Relaxed structures: P4/mcc NbTe4(100) on Im-3m W(110)

2 cells of NbTe4(100) on 12 of W(110), with [010] along [001]; the film is strained by −2.8% and −3.5% in the plane and +0.8% along its normal. The learned potential PET-MAD placed the film on the substrate, for up to three pairs of terminations. DFT then relaxed up to 6 Å on each side of the interface, with the rest of the substrate held and the rest of the film rigid, and the same atoms of each slab alone.

The interface (8 Nb, 32 Te and 72 W atoms), relaxed in r2SCAN+rVV10:
112
Lattice="-3.6475 -5.1584 0 10.9426 -7.7376 0 0 0 38.4" pbc="T T F"
W 5.472 -11.604 7.045
W 1.825 -9.024 7.045
W 4.56 -9.024 7.045
W 7.296 -9.024 7.045
W -1.823 -6.445 7.045
W 0.913 -6.445 7.045
W 3.648 -6.445 7.045
W 6.384 -6.445 7.045
W -2.735 -3.866 7.045
W 0.001 -3.866 7.045
W 2.736 -3.866 7.045
W -0.911 -1.287 7.045
W 3.649 -10.315 9.197
W 6.384 -10.315 9.197
W 0.001 -7.736 9.197
W 2.737 -7.736 9.197
W 5.473 -7.736 9.197
W 8.208 -7.736 9.197
W -3.646 -5.157 9.197
W -0.911 -5.157 9.197
W 1.825 -5.157 9.197
W 4.561 -5.157 9.197
W -1.823 -2.578 9.197
W 0.913 -2.578 9.197
W 4.559 -9.027 11.425
W 7.295 -9.027 11.425
W 0.912 -6.448 11.425
W 3.648 -6.448 11.425
W 6.383 -6.448 11.425
W 9.119 -6.448 11.425
W -2.736 -3.869 11.425
W 0 -3.869 11.425
W 2.736 -3.869 11.425
W 5.471 -3.869 11.425
W -0.912 -1.29 11.425
W 1.824 -1.29 11.425
W 3.658 -10.32 13.659
W 6.382 -10.318 13.673
W -0.006 -7.729 13.659
W 2.74 -7.732 13.655
W 5.481 -7.74 13.659
W 8.206 -7.736 13.662
W -0.912 -5.16 13.673
W 4.564 -5.152 13.653
W 1.818 -5.15 13.659
W -1.827 -2.585 13.661
W 0.914 -2.579 13.662
W -0.001 -0.001 13.667
W 1.838 -9.009 15.835
W 3.66 -6.43 15.84
W 5.47 -11.601 15.922
W 4.576 -9.018 15.925
W 7.286 -9.039 15.907
W -1.818 -6.448 15.921
W 0.916 -6.429 15.924
W 6.388 -6.445 15.906
W -2.741 -3.878 15.91
W -0.008 -3.881 15.908
W 2.738 -3.863 15.905
W -0.927 -1.312 15.854
W 2.763 -7.7 18.03
W 4.597 -5.107 18.003
W -0.045 -0.065 18.023
W 3.651 -10.272 18.107
W 8.19 -7.761 18.067
W 0.042 -7.72 18.104
W 5.482 -7.728 18.12
W 1.83 -5.145 18.121
W -1.818 -2.571 18.066
W 0.896 -2.603 18.068
W 6.37 -10.318 18.164
W -0.909 -5.172 18.163
Te 3.677 -6.351 20.196
Te -2.81 -3.982 20.238
Te 1.886 -8.965 20.269
Te 8.086 -6.392 20.443
Te 2.229 -2.251 20.444
Te 6.056 -9.011 21.598
Te 0.423 -5.031 21.611
Te -0.955 -1.355 21.824
Nb 6.232 -11.629 22.844
Nb 3.709 -9.973 22.761
Nb 0.307 -7.567 22.764
Nb -2.099 -5.742 22.851
Te 3 -7.368 23.584
Te 7.276 -7.352 23.702
Te 1.589 -3.329 23.709
Te -2.19 -3.099 23.791
Te 4.864 -4.732 24.027
Te 5.317 -9.915 24.995
Te -0.176 -6.033 24.999
Te 10.633 -8.173 25.054
Te 2.612 -7.916 27.202
Te 7.808 -6.375 27.199
Te -2.859 -4.048 27.202
Te 2.337 -2.507 27.199
Te 5.984 -8.96 28.443
Te 4.445 -5.334 28.442
Te 0.512 -5.091 28.443
Te -1.027 -1.465 28.442
Nb 6.129 -11.661 29.346
Nb 3.393 -9.727 29.344
Nb 0.658 -7.792 29.346
Nb -2.079 -5.858 29.344
Te 7.223 -7.21 30.502
Te 3.206 -7.084 30.507
Te 1.752 -3.341 30.502
Te -2.265 -3.216 30.507
Te 5.139 -10.159 31.586
Te -0.332 -6.29 31.586
Te 5.295 -4.135 31.587
Te -0.176 -0.266 31.587

The strained slab of P4/mcc NbTe4(100) alone (8 Nb and 32 Te atoms), relaxed in r2SCAN+rVV10:
40
Lattice="-3.6475 -5.1584 0 10.9426 -7.7376 0 0 0 24" pbc="T T F"
Te 2.426 -8.198 6.52
Te 8.045 -6.055 6.518
Te -3.046 -4.33 6.518
Te 2.574 -2.186 6.518
Te 5.969 -8.992 7.623
Te 4.502 -5.262 7.625
Te 0.497 -5.122 7.623
Te -0.97 -1.395 7.625
Nb 6.147 -11.641 8.753
Nb 3.412 -9.706 8.753
Nb 0.675 -7.771 8.753
Nb -2.061 -5.837 8.752
Te 7.192 -7.262 9.669
Te 3.28 -6.991 9.67
Te 1.72 -3.393 9.669
Te -2.192 -3.123 9.671
Te 5.347 -9.874 10.918
Te -0.126 -6.005 10.917
Te 5.127 -4.38 10.917
Te -0.344 -0.511 10.917
Te 7.832 -6.357 13.049
Te 2.361 -2.488 13.049
Te 2.636 -7.898 13.051
Te -2.835 -4.029 13.051
Te 6.007 -8.942 14.293
Te 4.468 -5.315 14.292
Te 0.536 -5.073 14.293
Te -1.003 -1.446 14.292
Nb 6.153 -11.643 15.195
Nb 3.416 -9.708 15.193
Nb 0.682 -7.774 15.195
Nb -2.055 -5.839 15.193
Te 7.247 -7.192 16.352
Te 3.23 -7.066 16.356
Te 1.776 -3.323 16.352
Te -2.241 -3.197 16.356
Te 5.163 -10.14 17.436
Te -0.308 -6.271 17.436
Te 5.319 -4.116 17.436
Te -0.153 -0.247 17.436
